Relaxed structures from a DFT study of Ge on Co's site at the prismatic ⟨a⟩ edge dislocation in Co (P63/mmc)

They can include metastable forms and reference structures, such as a clean host or a free molecule. Learned potentials proposed many of the starting structures, and made any amorphous part.

The defect in the dipole's cell (Co647Ge, net moment 1069.8 μB), relaxed in RPBE with the first 414 atoms held:
648
Lattice="34.2018 0 0 1.196 26.1624 0 0 0 8.156" pbc="T T T"
Co 28.325 1.156 0.001
Co 30.947 1.248 0.001
Co 17.907 1.325 0.001
Co 15.282 1.448 0.001
Co 33.582 1.363 0.001
Co 2.027 1.491 0.001
Co 4.681 1.609 0.001
Co 12.645 1.569 0.001
Co 7.336 1.68 0.001
Co 10.004 1.654 0.001
Co 21.863 3.33 0.001
Co 24.433 3.286 0.001
Co 27.003 3.29 0.001
Co 29.584 3.343 0.001
Co 19.279 3.416 0.001
Co 32.184 3.433 0.001
Co 0.604 3.548 0.001
Co 16.681 3.523 0.001
Co 14.055 3.643 0.001
Co 3.256 3.677 0.001
Co 5.948 3.788 0.001
Co 8.689 3.794 0.001
Co 11.393 3.764 0.001
Co 20.625 5.539 0.001
Co 23.17 5.476 0.001
Co 25.712 5.454 0
Co 28.258 5.478 0
Co 30.814 5.542 0
Co 18.069 5.632 0.001
Co 33.387 5.639 0
Co 15.489 5.74 0.001
Co 1.791 5.756 0
Co 4.462 5.893 0
Co 12.86 5.859 0.001
Co 7.307 5.96 0.001
Co 10.089 5.976 0.001
Co 24.451 7.643 0
Co 26.961 7.641 0
Co 21.945 7.691 0.001
Co 29.471 7.686 0
Co 19.448 7.778 0.001
Co 31.973 7.774 0
Co 16.964 7.889 0.001
Co 34.456 7.896 0.001
Co 14.511 8.026 0.001
Co 2.693 8.055 0.001
Co 12.108 8.194 0.001
Co 5.075 8.252 0.001
Co 7.418 8.374 0.002
Co 9.756 8.363 0.001
Co 33.101 10.05 0.001
Co 1.332 10.203 0.001
Co 15.864 10.191 0.001
Co 13.442 10.341 0.001
Co 3.75 10.373 0.001
Co 6.172 10.517 0.001
Co 11.025 10.488 0.001
Co 8.597 10.565 0.001
Co 34.24 12.359 0.001
Co 2.466 12.515 0.001
Co 14.72 12.501 0.001
Co 4.905 12.645 0.001
Co 12.286 12.629 0.001
Co 7.365 12.718 0.001
Co 9.833 12.71 0.001
Co 1.202 14.665 0.001
Co 3.648 14.791 0.001
Co 13.531 14.785 0.001
Co 6.114 14.875 0.001
Co 8.594 14.902 0.001
Co 11.071 14.87 0.001
Co 2.369 16.935 0.001
Co 4.845 17.024 0.001
Co 12.322 17.026 0.001
Co 7.337 17.072 0.001
Co 9.833 17.072 0.001
Co 1.031 19.062 0.001
Co 3.535 19.158 0.001
Co 6.054 19.223 0.001
Co 8.577 19.248 0.001
Co 11.097 19.229 0.001
Co 13.61 19.169 0.001
Co 2.163 21.256 0.001
Co 4.732 21.344 0.001
Co 14.95 21.284 0.001
Co 7.291 21.399 0.001
Co 9.845 21.406 0.001
Co 12.396 21.365 0.001
Co 34.966 23.315 0.001
Co 3.377 23.429 0.001
Co 5.975 23.517 0.001
Co 11.141 23.542 0.001
Co 13.726 23.47 0.001
Co 8.561 23.56 0.001
Co 17.711 25.425 0.001
Co 33.546 25.354 0.001
Co 1.986 25.481 0.001
Co 15.089 25.548 0.001
Co 4.62 25.599 0.001
Co 12.473 25.646 0.001
Co 7.243 25.683 0.001
Co 9.857 25.705 0.001
Co 29.657 0.562 2.04
Co 16.566 0.744 2.04
Co 32.291 0.679 2.04
Co 0.731 0.806 2.04
Co 3.376 0.924 2.04
Co 13.939 0.867 2.04
Co 6.025 1.021 2.04
Co 8.662 1.047 2.04
Co 11.309 0.97 2.04
Co 23.138 2.623 2.04
Co 25.718 2.604 2.04
Co 28.304 2.644 2.04
Co 20.552 2.698 2.04
Co 30.901 2.732 2.04
Co 17.96 2.802 2.04
Co 33.513 2.845 2.04
Co 15.352 2.922 2.04
Co 1.942 2.969 2.04
Co 12.724 3.042 2.04
Co 4.597 3.087 2.04
Co 10.064 3.137 2.04
Co 7.308 3.195 2.04
Co 21.884 4.802 2.04
Co 24.435 4.759 2.039
Co 26.988 4.764 2.04
Co 29.547 4.817 2.04
Co 19.329 4.884 2.04
Co 32.116 4.905 2.04
Co 0.498 5.011 2.04
Co 16.766 4.986 2.04
Co 3.113 5.12 2.04
Co 14.178 5.092 2.04
Co 5.794 5.2 2.04
Co 8.76 5.176 2.04
Co 11.54 5.184 2.04
Co 23.183 6.936 2.039
Co 25.704 6.915 2.039
Co 28.227 6.94 2.039
Co 20.671 6.998 2.04
Co 30.746 7.003 2.039
Co 18.172 7.089 2.04
Co 33.251 7.098 2.04
Co 1.523 7.213 2.04
Co 15.695 7.195 2.04
Co 3.937 7.349 2.04
Co 13.263 7.314 2.04
Co 10.896 7.438 2.04
Co 6.281 7.463 2.041
Co 8.582 7.479 2.041
Co 31.914 9.225 2.04
Co 17.037 9.339 2.04
Co 34.367 9.346 2.04
Co 2.593 9.495 2.04
Co 14.605 9.47 2.04
Co 12.192 9.616 2.04
Co 5.001 9.655 2.04
Co 9.791 9.741 2.04
Co 7.399 9.761 2.041
Co 33.081 11.494 2.04
Co 1.31 11.644 2.04
Co 15.879 11.634 2.04
Co 3.734 11.798 2.04
Co 13.454 11.774 2.04
Co 6.161 11.919 2.04
Co 11.028 11.897 2.04
Co 8.596 11.958 2.04
Co 34.246 13.8 2.04
Co 14.705 13.942 2.04
Co 2.472 13.952 2.04
Co 4.911 14.076 2.04
Co 7.362 14.142 2.04
Co 9.819 14.136 2.04
Co 12.267 14.062 2.04
Co 1.183 16.109 2.04
Co 3.635 16.233 2.04
Co 13.528 16.227 2.04
Co 6.105 16.314 2.04
Co 8.584 16.34 2.04
Co 11.061 16.309 2.04
Co 2.308 18.386 2.04
Co 4.811 18.475 2.04
Co 7.321 18.523 2.04
Co 9.83 18.522 2.04
Co 12.336 18.475 2.04
Co 35.093 20.521 2.04
Co 3.465 20.619 2.04
Co 13.654 20.628 2.04
Co 6.022 20.685 2.04
Co 8.568 20.71 2.04
Co 11.11 20.689 2.04
Co 33.674 22.612 2.04
Co 2.094 22.727 2.04
Co 4.695 22.818 2.04
Co 12.416 22.836 2.04
Co 14.999 22.752 2.04
Co 7.276 22.873 2.04
Co 9.846 22.879 2.04
Co 32.25 24.669 2.04
Co 16.37 24.843 2.04
Co 34.897 24.797 2.04
Co 3.33 24.912 2.04
Co 5.953 25.005 2.04
Co 8.555 25.049 2.04
Co 11.148 25.03 2.04
Co 13.756 24.95 2.04
Co 28.325 1.156 4.079
Co 30.947 1.248 4.079
Co 17.907 1.325 4.079
Co 15.282 1.448 4.079
Co 33.582 1.363 4.079
Co 2.027 1.491 4.079
Co 4.681 1.609 4.079
Co 12.645 1.569 4.079
Co 7.336 1.68 4.079
Co 10.004 1.654 4.079
Co 21.863 3.33 4.079
Co 24.433 3.286 4.079
Co 27.003 3.29 4.079
Co 29.584 3.343 4.079
Co 19.279 3.416 4.079
Co 32.184 3.433 4.079
Co 0.604 3.548 4.078
Co 16.681 3.523 4.079
Co 14.055 3.643 4.079
Co 3.256 3.677 4.079
Co 5.948 3.788 4.079
Co 8.689 3.794 4.079
Co 11.393 3.764 4.079
Co 20.625 5.539 4.079
Co 23.17 5.476 4.079
Co 25.712 5.454 4.078
Co 28.258 5.478 4.078
Co 30.814 5.542 4.078
Co 18.069 5.632 4.079
Co 33.387 5.639 4.078
Co 15.489 5.74 4.079
Co 1.791 5.756 4.078
Co 4.462 5.893 4.078
Co 12.86 5.859 4.079
Co 7.307 5.96 4.079
Co 10.089 5.976 4.079
Co 24.451 7.643 4.078
Co 26.961 7.641 4.078
Co 21.945 7.691 4.079
Co 29.471 7.686 4.078
Co 19.448 7.778 4.079
Co 31.973 7.774 4.078
Co 16.964 7.889 4.079
Co 34.456 7.897 4.079
Co 14.511 8.026 4.079
Co 2.693 8.055 4.079
Co 12.108 8.194 4.079
Co 5.075 8.252 4.079
Co 7.418 8.374 4.08
Co 9.756 8.363 4.079
Co 33.101 10.05 4.079
Co 1.332 10.203 4.079
Co 15.864 10.191 4.079
Co 13.442 10.341 4.079
Co 3.75 10.373 4.079
Co 6.172 10.517 4.079
Co 11.025 10.488 4.079
Co 8.597 10.565 4.079
Co 34.24 12.359 4.079
Co 2.466 12.515 4.079
Co 14.72 12.501 4.079
Co 4.905 12.645 4.079
Co 12.286 12.629 4.079
Co 7.365 12.718 4.079
Co 9.833 12.71 4.079
Co 1.202 14.665 4.079
Co 3.648 14.791 4.079
Co 13.531 14.785 4.079
Co 6.114 14.875 4.079
Co 8.594 14.902 4.079
Co 11.071 14.87 4.079
Co 2.369 16.935 4.079
Co 4.845 17.024 4.079
Co 12.322 17.026 4.079
Co 7.337 17.072 4.079
Co 9.833 17.072 4.079
Co 1.031 19.062 4.079
Co 3.535 19.158 4.079
Co 6.054 19.223 4.079
Co 8.577 19.248 4.079
Co 11.097 19.229 4.079
Co 13.61 19.169 4.079
Co 2.163 21.256 4.079
Co 4.732 21.344 4.079
Co 14.95 21.284 4.079
Co 7.291 21.399 4.079
Co 9.845 21.406 4.079
Co 12.396 21.365 4.079
Co 34.966 23.315 4.079
Co 3.377 23.429 4.079
Co 5.975 23.517 4.079
Co 11.141 23.542 4.079
Co 13.726 23.47 4.079
Co 8.561 23.56 4.079
Co 17.711 25.425 4.079
Co 33.546 25.354 4.079
Co 1.986 25.481 4.079
Co 15.089 25.548 4.079
Co 4.62 25.599 4.079
Co 12.473 25.646 4.079
Co 7.243 25.683 4.079
Co 9.857 25.705 4.079
Co 29.657 0.562 6.118
Co 16.566 0.744 6.118
Co 32.291 0.679 6.118
Co 0.731 0.806 6.118
Co 3.376 0.924 6.118
Co 13.939 0.867 6.118
Co 6.025 1.021 6.118
Co 8.662 1.047 6.118
Co 11.309 0.97 6.118
Co 23.138 2.623 6.118
Co 25.718 2.604 6.118
Co 28.304 2.644 6.118
Co 20.552 2.698 6.118
Co 30.901 2.732 6.118
Co 17.96 2.802 6.118
Co 33.513 2.845 6.118
Co 15.352 2.922 6.118
Co 1.942 2.969 6.118
Co 12.724 3.042 6.118
Co 4.597 3.087 6.118
Co 10.064 3.137 6.118
Co 7.308 3.195 6.118
Co 21.884 4.802 6.118
Co 24.435 4.759 6.117
Co 26.988 4.764 6.118
Co 29.547 4.817 6.118
Co 19.329 4.884 6.118
Co 32.116 4.905 6.118
Co 0.498 5.011 6.118
Co 16.766 4.986 6.118
Co 3.113 5.12 6.118
Co 14.178 5.092 6.118
Co 5.794 5.2 6.118
Co 8.76 5.176 6.118
Co 11.54 5.184 6.118
Co 23.183 6.936 6.117
Co 25.704 6.915 6.117
Co 28.227 6.94 6.117
Co 20.671 6.998 6.118
Co 30.746 7.003 6.117
Co 18.172 7.089 6.118
Co 33.251 7.098 6.118
Co 1.523 7.213 6.118
Co 15.695 7.195 6.118
Co 3.937 7.349 6.118
Co 13.263 7.314 6.118
Co 10.896 7.438 6.118
Co 6.281 7.463 6.119
Co 8.582 7.479 6.119
Co 31.914 9.225 6.118
Co 17.037 9.339 6.118
Co 34.367 9.346 6.118
Co 2.593 9.495 6.118
Co 14.605 9.47 6.118
Co 12.192 9.616 6.118
Co 5.001 9.655 6.118
Co 9.791 9.741 6.118
Co 7.399 9.761 6.119
Co 33.081 11.494 6.118
Co 1.31 11.644 6.118
Co 15.879 11.634 6.118
Co 3.734 11.798 6.118
Co 13.454 11.774 6.118
Co 6.161 11.919 6.118
Co 11.028 11.897 6.118
Co 8.596 11.958 6.118
Co 34.246 13.8 6.118
Co 14.705 13.942 6.118
Co 2.472 13.952 6.118
Co 4.911 14.076 6.118
Co 7.362 14.142 6.118
Co 9.819 14.136 6.118
Co 12.267 14.062 6.118
Co 1.183 16.109 6.118
Co 3.635 16.233 6.118
Co 13.528 16.227 6.118
Co 6.105 16.314 6.118
Co 8.584 16.34 6.118
Co 11.061 16.309 6.118
Co 2.308 18.386 6.118
Co 4.811 18.475 6.118
Co 7.321 18.523 6.118
Co 9.83 18.522 6.118
Co 12.336 18.475 6.118
Co 35.093 20.521 6.118
Co 3.465 20.619 6.118
Co 13.654 20.628 6.118
Co 6.022 20.685 6.118
Co 8.568 20.71 6.118
Co 11.11 20.689 6.118
Co 33.674 22.612 6.118
Co 2.094 22.727 6.118
Co 4.695 22.818 6.118
Co 12.416 22.836 6.118
Co 14.999 22.752 6.118
Co 7.276 22.873 6.118
Co 9.846 22.879 6.118
Co 32.25 24.669 6.118
Co 16.37 24.843 6.118
Co 34.897 24.797 6.118
Co 3.33 24.912 6.118
Co 5.953 25.005 6.118
Co 8.555 25.049 6.118
Co 11.148 25.03 6.118
Co 13.756 24.95 6.118
Co 23.13 1.137 0.001
Co 25.724 1.115 0.001
Co 20.521 1.218 0.001
Co 25.699 9.822 0
Co 28.178 9.847 0
Co 20.754 9.938 0.001
Co 23.221 9.854 0.001
Co 30.648 9.928 0.001
Co 18.301 10.056 0.001
Co 26.922 12.018 0.001
Co 22.014 12.1 0.002
Co 29.373 12.085 0.001
Co 19.577 12.225 0.001
Co 31.811 12.207 0.001
Co 17.148 12.363 0.001
Co 25.689 14.196 0.002
Co 28.123 14.243 0
Co 23.253 14.254 0.001
Co 20.828 14.392 0
Co 30.55 14.362 0.001
Co 18.403 14.535 0.001
Co 32.974 14.516 0.001
Co 15.973 14.668 0.001
Co 26.886 16.4 -0.001
Co 29.283 16.505 0
Co 19.677 16.7 0
Co 31.691 16.663 0.001
Co 17.246 16.829 0.001
Co 34.118 16.813 0.001
Co 14.794 16.941 0.001
Co 28.01 18.701 0.003
Co 30.35 18.809 0.002
Co 21.019 18.854 0.002
Co 32.761 18.947 0.001
Co 18.585 18.973 0.002
Co 16.109 19.08 0.001
Co 22.738 20.991 0.003
Co 25.526 21.005 0.002
Co 31.164 21.04 0.001
Co 20.1 21.076 0
Co 33.781 21.149 0.001
Co 17.513 21.183 0.001
Co 24.214 23.035 0
Co 26.972 22.979 0.002
Co 21.553 23.129 0.002
Co 29.681 23.076 0.001
Co 18.925 23.247 0.001
Co 32.335 23.191 0.001
Co 16.318 23.367 0.001
Co 25.616 25.122 0.001
Co 28.255 25.145 0.001
Co 22.966 25.2 0.001
Co 30.902 25.238 0.001
Co 20.337 25.303 0.001
Co 21.804 0.523 2.04
Co 24.421 0.463 2.04
Co 27.035 0.481 2.04
Co 19.188 0.622 2.04
Co 21.959 9.139 2.04
Co 24.448 9.092 2.039
Co 26.946 9.09 2.039
Co 29.438 9.137 2.039
Co 19.488 9.227 2.04
Co 23.211 11.295 2.039
Co 25.69 11.262 2.039
Co 28.17 11.287 2.039
Co 20.749 11.379 2.04
Co 30.635 11.37 2.04
Co 18.309 11.5 2.04
Co 24.45 13.44 2.039
Co 26.916 13.45 2.039
Co 21.998 13.541 2.04
Co 29.376 13.518 2.04
Co 31.818 13.645 2.04
Co 19.562 13.667 2.04
Co 17.135 13.806 2.04
Co 25.692 15.588 2.039
Co 23.246 15.656 2.039
Co 28.111 15.651 2.039
Co 20.838 15.83 2.04
Co 30.533 15.786 2.04
Co 18.418 15.979 2.04
Co 32.951 15.956 2.04
Co 15.981 16.113 2.04
Ge 24.519 17.805 2.04
Co 26.867 17.8 2.039
Co 29.205 17.906 2.04
Co 22.159 17.972 2.04
Co 19.774 18.146 2.04
Co 31.59 18.102 2.04
Co 17.315 18.279 2.04
Co 34.028 18.263 2.04
Co 14.833 18.391 2.04
Co 24.167 20.236 2.039
Co 26.996 20.224 2.041
Co 21.417 20.315 2.04
Co 29.809 20.266 2.04
Co 18.787 20.43 2.04
Co 32.485 20.404 2.04
Co 16.21 20.537 2.04
Co 22.884 22.41 2.04
Co 25.587 22.376 2.04
Co 28.331 22.384 2.04
Co 20.222 22.528 2.04
Co 31.02 22.483 2.04
Co 17.597 22.646 2.04
Co 24.272 24.518 2.04
Co 26.941 24.491 2.04
Co 21.629 24.605 2.04
Co 29.599 24.556 2.04
Co 18.994 24.722 2.04
Co 23.13 1.137 4.079
Co 25.724 1.115 4.079
Co 20.521 1.218 4.079
Co 25.699 9.822 4.078
Co 28.178 9.847 4.078
Co 20.754 9.938 4.079
Co 23.221 9.854 4.078
Co 30.648 9.928 4.079
Co 18.301 10.056 4.079
Co 24.464 12.021 4.08
Co 26.922 12.018 4.077
Co 22.014 12.1 4.077
Co 29.373 12.085 4.078
Co 19.577 12.225 4.078
Co 31.811 12.207 4.079
Co 17.148 12.363 4.079
Co 25.689 14.196 4.077
Co 28.123 14.243 4.079
Co 23.253 14.255 4.077
Co 20.828 14.392 4.079
Co 30.551 14.362 4.079
Co 18.403 14.535 4.079
Co 32.974 14.516 4.079
Co 15.973 14.668 4.079
Co 24.493 16.394 4.128
Co 26.887 16.4 4.079
Co 22.089 16.545 4.08
Co 29.283 16.505 4.079
Co 19.678 16.7 4.079
Co 31.691 16.663 4.079
Co 17.246 16.829 4.079
Co 34.119 16.813 4.079
Co 14.794 16.941 4.079
Co 23.384 18.738 4.122
Co 25.711 18.701 4.113
Co 28.01 18.701 4.075
Co 30.351 18.809 4.078
Co 21.019 18.854 4.077
Co 32.761 18.947 4.079
Co 18.585 18.973 4.078
Co 16.109 19.08 4.079
Co 22.738 20.991 4.076
Co 25.523 21.004 4.079
Co 28.48 20.969 4.082
Co 31.164 21.04 4.08
Co 20.1 21.076 4.08
Co 33.781 21.149 4.079
Co 17.513 21.183 4.079
Co 24.214 23.035 4.08
Co 26.972 22.978 4.078
Co 21.552 23.13 4.079
Co 29.681 23.076 4.08
Co 18.925 23.247 4.079
Co 32.335 23.191 4.079
Co 16.318 23.367 4.079
Co 25.616 25.122 4.079
Co 28.255 25.145 4.079
Co 22.966 25.2 4.079
Co 30.902 25.238 4.079
Co 20.337 25.303 4.079
Co 21.804 0.522 6.118
Co 24.421 0.462 6.118
Co 27.035 0.48 6.118
Co 19.188 0.621 6.118
Co 21.959 9.139 6.118
Co 24.448 9.092 6.117
Co 26.945 9.09 6.117
Co 29.438 9.137 6.117
Co 19.488 9.227 6.118
Co 23.21 11.293 6.117
Co 25.69 11.259 6.117
Co 28.171 11.286 6.117
Co 20.75 11.379 6.118
Co 30.636 11.369 6.118
Co 18.309 11.5 6.118
Co 24.45 13.449 6.117
Co 26.92 13.441 6.117
Co 21.994 13.533 6.117
Co 29.379 13.515 6.118
Co 31.819 13.644 6.118
Co 19.561 13.666 6.118
Co 17.134 13.806 6.118
Co 25.692 15.591 6.117
Co 28.114 15.643 6.117
Co 23.253 15.667 6.117
Co 20.838 15.826 6.118
Co 30.535 15.785 6.118
Co 18.417 15.978 6.118
Co 32.952 15.956 6.118
Co 15.981 16.113 6.118
Co 24.527 17.791 6.117
Co 26.874 17.785 6.117
Co 29.214 17.906 6.118
Co 22.165 17.966 6.117
Co 19.769 18.145 6.118
Co 31.593 18.103 6.118
Co 17.316 18.28 6.118
Co 34.029 18.263 6.118
Co 14.834 18.391 6.118
Co 24.194 20.196 6.119
Co 26.951 20.196 6.118
Co 21.42 20.306 6.118
Co 29.81 20.265 6.118
Co 18.789 20.429 6.118
Co 32.486 20.404 6.118
Co 16.21 20.537 6.118
Co 22.883 22.404 6.118
Co 25.59 22.378 6.118
Co 28.326 22.374 6.118
Co 20.223 22.525 6.118
Co 31.019 22.482 6.118
Co 17.597 22.646 6.118
Co 24.271 24.516 6.118
Co 26.942 24.488 6.118
Co 21.631 24.6 6.118
Co 29.597 24.553 6.118
Co 18.995 24.721 6.118
Co 24.493 16.394 8.106
Co 23.383 18.737 8.113
Co 25.709 18.701 8.121
Co 24.464 12.021 8.154
Co 22.089 16.544 8.155
Co 28.48 20.969 8.155
